Relaxed structures from a DFT study of SiH3F adsorbed on Si-terminated PtSi(011) (axes b < a < c)

They can include metastable forms and reference structures, such as a clean host or a free molecule. Learned potentials proposed many of the starting structures, and made any amorphous part.

A slab (FH3Pt48Si49), relaxed in rev-vdW-DF2 with the first 48 atoms held:
101
Lattice="13.2958 0 0 -5.9615 11.8844 0 0 0 25" pbc="T T F"
Si 6.135 1.099 6
Si 12.101 1.52 6
Si 1.321 4.07 6
Si 7.286 4.491 6
Si -3.494 7.041 6
Si 2.472 7.462 6
Si 4.988 10.012 6
Si -2.342 10.433 6
Pt 3.877 0.831 6.859
Pt 8.06 2.352 6.859
Pt -0.938 3.802 6.859
Pt 3.245 5.323 6.859
Pt 7.544 6.773 6.859
Pt -1.569 8.294 6.859
Pt 2.729 9.744 6.859
Pt 6.912 11.265 6.859
Pt 10.164 0.376 7.21
Pt 1.167 1.826 7.21
Pt 5.35 3.347 7.21
Pt 9.648 4.797 7.21
Pt 0.535 6.318 7.21
Pt 4.834 7.768 7.21
Pt -4.279 9.289 7.21
Pt 0.019 10.739 7.21
Si 7.906 0.108 8.069
Si 10.422 2.658 8.069
Si 3.091 3.079 8.069
Si 5.607 5.629 8.069
Si -1.723 6.051 8.069
Si 0.793 8.601 8.069
Si 6.758 9.022 8.069
Si -4.021 11.572 8.069
Si 4.608 0.151 9.099
Si 7.124 2.701 9.099
Si -0.206 3.122 9.099
Si 2.31 5.672 9.099
Si 8.275 6.093 9.099
Si -2.505 8.643 9.099
Si 3.461 9.065 9.099
Si 5.977 11.615 9.099
Pt 0.567 0.984 9.958
Pt 4.866 2.433 9.958
Pt 9.049 3.955 9.958
Pt 0.051 5.405 9.958
Pt 4.234 6.926 9.958
Pt 8.533 8.376 9.958
Pt -0.58 9.897 9.958
Pt 3.719 11.347 9.958
Pt 6.953 0.473 10.266
Pt 11.176 1.971 10.264
Pt 2.139 3.445 10.266
Pt 6.361 4.942 10.266
Pt -2.676 6.416 10.266
Pt 1.547 7.913 10.266
Pt 5.805 9.387 10.265
Pt -3.268 10.883 10.266
Si 2.845 1.302 11.119
Si 8.942 1.643 11.117
Si -1.97 4.273 11.121
Si 4.129 4.612 11.121
Si 6.512 7.244 11.12
Si -0.685 7.583 11.121
Si 1.698 10.215 11.121
Si 7.796 10.555 11.118
Si -0.435 1.229 12.288
Si 5.535 1.647 12.288
Si 8.046 4.198 12.289
Si 0.718 4.618 12.29
Si 3.231 7.171 12.289
Si 9.202 7.589 12.288
Si -1.582 10.14 12.289
Si 4.386 10.558 12.29
Pt 10.535 0.985 13.036
Pt 1.546 2.431 13.046
Pt 5.72 3.957 13.048
Pt 10.027 5.401 13.048
Pt 0.906 6.928 13.048
Pt 5.214 8.371 13.046
Pt 0.399 11.343 13.047
Pt -3.907 9.898 13.05
Pt 3.579 0.429 13.197
Pt 7.835 1.904 13.197
Pt -1.239 3.401 13.2
Pt 3.021 4.876 13.199
Pt 7.245 6.371 13.199
Pt -1.793 7.846 13.2
Pt 2.43 9.343 13.201
Pt 6.691 10.817 13.193
Si 1.3 0.173 14.161
Si 3.814 2.721 14.162
Si 9.774 3.144 14.165
Si -1 5.691 14.165
Si 4.963 6.116 14.162
Si 7.481 8.663 14.163
Si 0.148 9.086 14.165
Si 2.669 11.636 14.163
H 12.467 1.504 16.457
F 5.617 11.03 16.489
H 10.075 1.135 16.838
Si 11.451 0.634 17.109
H 11.698 0.529 18.572

A slab (FH3Pt48Si49), relaxed in rev-vdW-DF2 with the first 48 atoms held:
101
Lattice="13.2958 0 0 -5.9615 11.8844 0 0 0 25" pbc="T T F"
Si 6.135 1.099 6
Si 12.101 1.52 6
Si 1.321 4.07 6
Si 7.286 4.491 6
Si -3.494 7.041 6
Si 2.472 7.462 6
Si 4.988 10.012 6
Si -2.342 10.433 6
Pt 3.877 0.831 6.859
Pt 8.06 2.352 6.859
Pt -0.938 3.802 6.859
Pt 3.245 5.323 6.859
Pt 7.544 6.773 6.859
Pt -1.569 8.294 6.859
Pt 2.729 9.744 6.859
Pt 6.912 11.265 6.859
Pt 10.164 0.376 7.21
Pt 1.167 1.826 7.21
Pt 5.35 3.347 7.21
Pt 9.648 4.797 7.21
Pt 0.535 6.318 7.21
Pt 4.834 7.768 7.21
Pt -4.279 9.289 7.21
Pt 0.019 10.739 7.21
Si 7.906 0.108 8.069
Si 10.422 2.658 8.069
Si 3.091 3.079 8.069
Si 5.607 5.629 8.069
Si -1.723 6.051 8.069
Si 0.793 8.601 8.069
Si 6.758 9.022 8.069
Si -4.021 11.572 8.069
Si 4.608 0.151 9.099
Si 7.124 2.701 9.099
Si -0.206 3.122 9.099
Si 2.31 5.672 9.099
Si 8.275 6.093 9.099
Si -2.505 8.643 9.099
Si 3.461 9.065 9.099
Si 5.977 11.615 9.099
Pt 0.567 0.984 9.958
Pt 4.866 2.433 9.958
Pt 9.049 3.955 9.958
Pt 0.051 5.405 9.958
Pt 4.234 6.926 9.958
Pt 8.533 8.376 9.958
Pt -0.58 9.897 9.958
Pt 3.719 11.347 9.958
Pt 6.953 0.473 10.265
Pt 11.176 1.97 10.266
Pt 2.139 3.445 10.266
Pt 6.36 4.942 10.265
Pt -2.675 6.416 10.266
Pt 1.547 7.912 10.266
Pt 5.806 9.388 10.266
Pt -3.269 10.884 10.266
Si 2.844 1.302 11.12
Si 8.943 1.641 11.118
Si -1.969 4.273 11.12
Si 4.129 4.612 11.122
Si 6.515 7.244 11.117
Si -0.684 7.583 11.12
Si 1.698 10.215 11.119
Si 7.796 10.555 11.122
Si -0.436 1.227 12.29
Si 5.531 1.648 12.288
Si 8.046 4.2 12.287
Si 0.721 4.618 12.289
Si 3.232 7.171 12.291
Si 9.203 7.587 12.286
Si -1.584 10.141 12.288
Si 4.387 10.561 12.289
Pt 10.533 0.987 13.045
Pt 1.546 2.429 13.048
Pt 5.72 3.957 13.048
Pt 10.029 5.4 13.047
Pt 0.906 6.928 13.049
Pt 5.211 8.376 13.044
Pt -3.908 9.898 13.049
Pt 0.395 11.345 13.047
Pt 3.576 0.43 13.2
Pt 7.833 1.907 13.196
Pt -1.236 3.4 13.199
Pt 3.022 4.877 13.201
Pt 7.244 6.37 13.195
Pt -1.792 7.847 13.199
Pt 2.426 9.344 13.199
Pt 6.689 10.817 13.202
Si 1.295 0.173 14.165
Si 3.815 2.722 14.164
Si 9.777 3.145 14.164
Si -0.998 5.692 14.163
Si 4.967 6.116 14.166
Si 7.485 8.656 14.158
Si 0.146 9.087 14.163
Si 2.662 11.641 14.157
H 3.443 8.575 16.309
H 4.946 10.513 16.298
H 5.842 8.279 16.758
Si 4.664 9.183 16.908
F 4.399 9.397 18.485

A slab (FH3Pt48Si49), relaxed in rev-vdW-DF2 with the first 48 atoms held:
101
Lattice="13.2958 0 0 -5.9615 11.8844 0 0 0 25" pbc="T T F"
Si 6.135 1.099 6
Si 12.101 1.52 6
Si 1.321 4.07 6
Si 7.286 4.491 6
Si -3.494 7.041 6
Si 2.472 7.462 6
Si 4.988 10.012 6
Si -2.342 10.433 6
Pt 3.877 0.831 6.859
Pt 8.06 2.352 6.859
Pt -0.938 3.802 6.859
Pt 3.245 5.323 6.859
Pt 7.544 6.773 6.859
Pt -1.569 8.294 6.859
Pt 2.729 9.744 6.859
Pt 6.912 11.265 6.859
Pt 10.164 0.376 7.21
Pt 1.167 1.826 7.21
Pt 5.35 3.347 7.21
Pt 9.648 4.797 7.21
Pt 0.535 6.318 7.21
Pt 4.834 7.768 7.21
Pt -4.279 9.289 7.21
Pt 0.019 10.739 7.21
Si 7.906 0.108 8.069
Si 10.422 2.658 8.069
Si 3.091 3.079 8.069
Si 5.607 5.629 8.069
Si -1.723 6.051 8.069
Si 0.793 8.601 8.069
Si 6.758 9.022 8.069
Si -4.021 11.572 8.069
Si 4.608 0.151 9.099
Si 7.124 2.701 9.099
Si -0.206 3.122 9.099
Si 2.31 5.672 9.099
Si 8.275 6.093 9.099
Si -2.505 8.643 9.099
Si 3.461 9.065 9.099
Si 5.977 11.615 9.099
Pt 0.567 0.984 9.958
Pt 4.866 2.433 9.958
Pt 9.049 3.955 9.958
Pt 0.051 5.405 9.958
Pt 4.234 6.926 9.958
Pt 8.533 8.376 9.958
Pt -0.58 9.897 9.958
Pt 3.719 11.347 9.958
Pt 6.953 0.474 10.266
Pt 11.175 1.971 10.266
Pt 2.138 3.445 10.266
Pt 6.361 4.942 10.266
Pt -2.676 6.415 10.265
Pt 1.547 7.912 10.266
Pt 5.806 9.386 10.266
Pt -3.267 10.885 10.264
Si 2.844 1.302 11.121
Si 8.944 1.641 11.12
Si -1.97 4.273 11.12
Si 4.129 4.612 11.121
Si 6.512 7.244 11.121
Si -0.685 7.583 11.118
Si 1.698 10.215 11.119
Si 7.795 10.556 11.117
Si -0.435 1.227 12.289
Si 5.533 1.647 12.29
Si 8.045 4.199 12.289
Si 0.72 4.617 12.288
Si 3.233 7.169 12.289
Si 9.201 7.587 12.29
Si -1.583 10.142 12.289
Si 4.388 10.56 12.288
Pt 10.534 0.985 13.048
Pt 1.546 2.43 13.048
Pt 5.72 3.956 13.048
Pt 10.028 5.4 13.046
Pt 5.213 8.372 13.047
Pt -3.908 9.899 13.037
Pt 0.399 11.345 13.046
Pt 0.907 6.927 13.05
Pt 3.576 0.429 13.2
Pt 7.835 1.905 13.2
Pt -1.236 3.4 13.198
Pt 3.022 4.875 13.2
Pt 7.245 6.372 13.201
Pt -1.791 7.846 13.193
Pt 2.432 9.342 13.197
Pt 6.688 10.818 13.197
Si 1.293 0.173 14.165
Si 3.815 2.72 14.165
Si 9.777 3.145 14.162
Si -1.001 5.692 14.163
Si 4.963 6.115 14.165
Si 7.484 8.665 14.163
Si 0.153 9.087 14.161
Si 2.667 11.634 14.163
F -2.826 8.067 16.499
H -1.968 10.437 16.456
H -4.352 10.037 16.863
Si -2.966 9.554 17.119
H -2.703 9.455 18.58

A slab (FH3Pt48Si49), relaxed in rev-vdW-DF2 with the first 48 atoms held:
101
Lattice="13.2958 0 0 -5.9615 11.8844 0 0 0 25" pbc="T T F"
Si 6.135 1.099 6
Si 12.101 1.52 6
Si 1.321 4.07 6
Si 7.286 4.491 6
Si -3.494 7.041 6
Si 2.472 7.462 6
Si 4.988 10.012 6
Si -2.342 10.433 6
Pt 3.877 0.831 6.859
Pt 8.06 2.352 6.859
Pt -0.938 3.802 6.859
Pt 3.245 5.323 6.859
Pt 7.544 6.773 6.859
Pt -1.569 8.294 6.859
Pt 2.729 9.744 6.859
Pt 6.912 11.265 6.859
Pt 10.164 0.376 7.21
Pt 1.167 1.826 7.21
Pt 5.35 3.347 7.21
Pt 9.648 4.797 7.21
Pt 0.535 6.318 7.21
Pt 4.834 7.768 7.21
Pt -4.279 9.289 7.21
Pt 0.019 10.739 7.21
Si 7.906 0.108 8.069
Si 10.422 2.658 8.069
Si 3.091 3.079 8.069
Si 5.607 5.629 8.069
Si -1.723 6.051 8.069
Si 0.793 8.601 8.069
Si 6.758 9.022 8.069
Si -4.021 11.572 8.069
Si 4.608 0.151 9.099
Si 7.124 2.701 9.099
Si -0.206 3.122 9.099
Si 2.31 5.672 9.099
Si 8.275 6.093 9.099
Si -2.505 8.643 9.099
Si 3.461 9.065 9.099
Si 5.977 11.615 9.099
Pt 0.567 0.984 9.958
Pt 4.866 2.433 9.958
Pt 9.049 3.955 9.958
Pt 0.051 5.405 9.958
Pt 4.234 6.926 9.958
Pt 8.533 8.376 9.958
Pt -0.58 9.897 9.958
Pt 3.719 11.347 9.958
Pt 6.953 0.474 10.266
Pt 11.174 1.97 10.266
Pt 2.138 3.444 10.265
Pt 6.361 4.941 10.266
Pt -2.676 6.416 10.266
Pt 1.546 7.913 10.266
Pt 5.806 9.387 10.266
Pt -3.267 10.883 10.266
Si 2.845 1.302 11.119
Si 8.943 1.641 11.122
Si -1.97 4.273 11.12
Si 4.129 4.612 11.118
Si 6.513 7.244 11.12
Si -0.686 7.584 11.122
Si 1.7 10.215 11.117
Si 7.797 10.554 11.12
Si -0.437 1.228 12.288
Si 5.534 1.647 12.289
Si 8.046 4.198 12.29
Si 0.717 4.619 12.288
Si 3.232 7.171 12.287
Si 9.202 7.589 12.289
Si -1.583 10.142 12.291
Si 4.389 10.558 12.286
Pt 10.535 0.984 13.049
Pt 1.543 2.432 13.047
Pt 5.719 3.958 13.045
Pt 10.027 5.401 13.048
Pt 0.905 6.928 13.048
Pt 5.215 8.371 13.047
Pt -3.908 9.899 13.049
Pt 0.397 11.347 13.044
Pt 3.574 0.431 13.199
Pt 7.836 1.904 13.202
Pt -1.238 3.402 13.2
Pt 3.019 4.878 13.196
Pt 7.245 6.372 13.199
Pt -1.793 7.848 13.201
Pt 2.43 9.341 13.195
Pt 6.689 10.818 13.199
Si 1.293 0.174 14.163
Si 3.809 2.728 14.157
Si 9.777 3.144 14.164
Si -1 5.694 14.164
Si 4.963 6.116 14.164
Si 7.483 8.663 14.164
Si 0.152 9.087 14.166
Si 2.671 11.627 14.158
H 6.096 1.601 16.297
H -1.369 11.548 16.306
H 1.03 11.251 16.755
Si 5.814 0.27 16.906
F 5.548 0.484 18.483

A slab (FH3Pt48Si49), relaxed in rev-vdW-DF2 with the first 48 atoms held:
101
Lattice="13.2958 0 0 -5.9615 11.8844 0 0 0 25" pbc="T T F"
Si 6.135 1.099 6
Si 12.101 1.52 6
Si 1.321 4.07 6
Si 7.286 4.491 6
Si -3.494 7.041 6
Si 2.472 7.462 6
Si 4.988 10.012 6
Si -2.342 10.433 6
Pt 3.877 0.831 6.859
Pt 8.06 2.352 6.859
Pt -0.938 3.802 6.859
Pt 3.245 5.323 6.859
Pt 7.544 6.773 6.859
Pt -1.569 8.294 6.859
Pt 2.729 9.744 6.859
Pt 6.912 11.265 6.859
Pt 10.164 0.376 7.21
Pt 1.167 1.826 7.21
Pt 5.35 3.347 7.21
Pt 9.648 4.797 7.21
Pt 0.535 6.318 7.21
Pt 4.834 7.768 7.21
Pt -4.279 9.289 7.21
Pt 0.019 10.739 7.21
Si 7.906 0.108 8.069
Si 10.422 2.658 8.069
Si 3.091 3.079 8.069
Si 5.607 5.629 8.069
Si -1.723 6.051 8.069
Si 0.793 8.601 8.069
Si 6.758 9.022 8.069
Si -4.021 11.572 8.069
Si 4.608 0.151 9.099
Si 7.124 2.701 9.099
Si -0.206 3.122 9.099
Si 2.31 5.672 9.099
Si 8.275 6.093 9.099
Si -2.505 8.643 9.099
Si 3.461 9.065 9.099
Si 5.977 11.615 9.099
Pt 0.567 0.984 9.958
Pt 4.866 2.433 9.958
Pt 9.049 3.955 9.958
Pt 0.051 5.405 9.958
Pt 4.234 6.926 9.958
Pt 8.533 8.376 9.958
Pt -0.58 9.897 9.958
Pt 3.719 11.347 9.958
Pt 6.953 0.474 10.266
Pt 11.175 1.97 10.266
Pt 2.139 3.445 10.265
Pt 6.362 4.941 10.266
Pt -2.676 6.415 10.266
Pt 1.547 7.913 10.266
Pt 5.806 9.387 10.266
Pt -3.268 10.884 10.266
Si 2.844 1.302 11.121
Si 8.943 1.641 11.121
Si -1.97 4.273 11.119
Si 4.131 4.612 11.116
Si 6.511 7.244 11.12
Si -0.686 7.584 11.119
Si 1.697 10.216 11.121
Si 7.796 10.554 11.121
Si -0.437 1.228 12.289
Si 5.532 1.647 12.29
Si 8.044 4.199 12.289
Si 0.718 4.615 12.289
Si 3.23 7.17 12.288
Si 9.199 7.591 12.288
Si -1.584 10.143 12.289
Si 4.385 10.56 12.289
Pt 10.533 0.985 13.048
Pt 1.545 2.427 13.046
Pt 5.719 3.957 13.05
Pt 10.025 5.402 13.046
Pt 0.903 6.927 13.047
Pt 5.211 8.372 13.048
Pt -3.91 9.9 13.049
Pt 0.398 11.344 13.048
Pt 3.577 0.431 13.201
Pt 7.835 1.905 13.199
Pt -1.24 3.401 13.199
Pt 3.018 4.873 13.19
Pt 7.244 6.372 13.199
Pt -1.795 7.849 13.197
Pt 2.428 9.342 13.199
Pt 6.687 10.818 13.2
Si 1.293 0.175 14.164
Si 3.813 2.723 14.166
Si 9.775 3.144 14.166
Si -1.003 5.693 14.152
Si 4.962 6.115 14.16
Si 7.48 8.664 14.164
Si 0.147 9.088 14.168
Si 2.667 11.634 14.163
F 1.164 4.456 16.472
H 2.149 6.772 16.581
H 3.557 4.843 17.14
Si 2.196 5.438 17.238
H 1.759 5.527 18.657
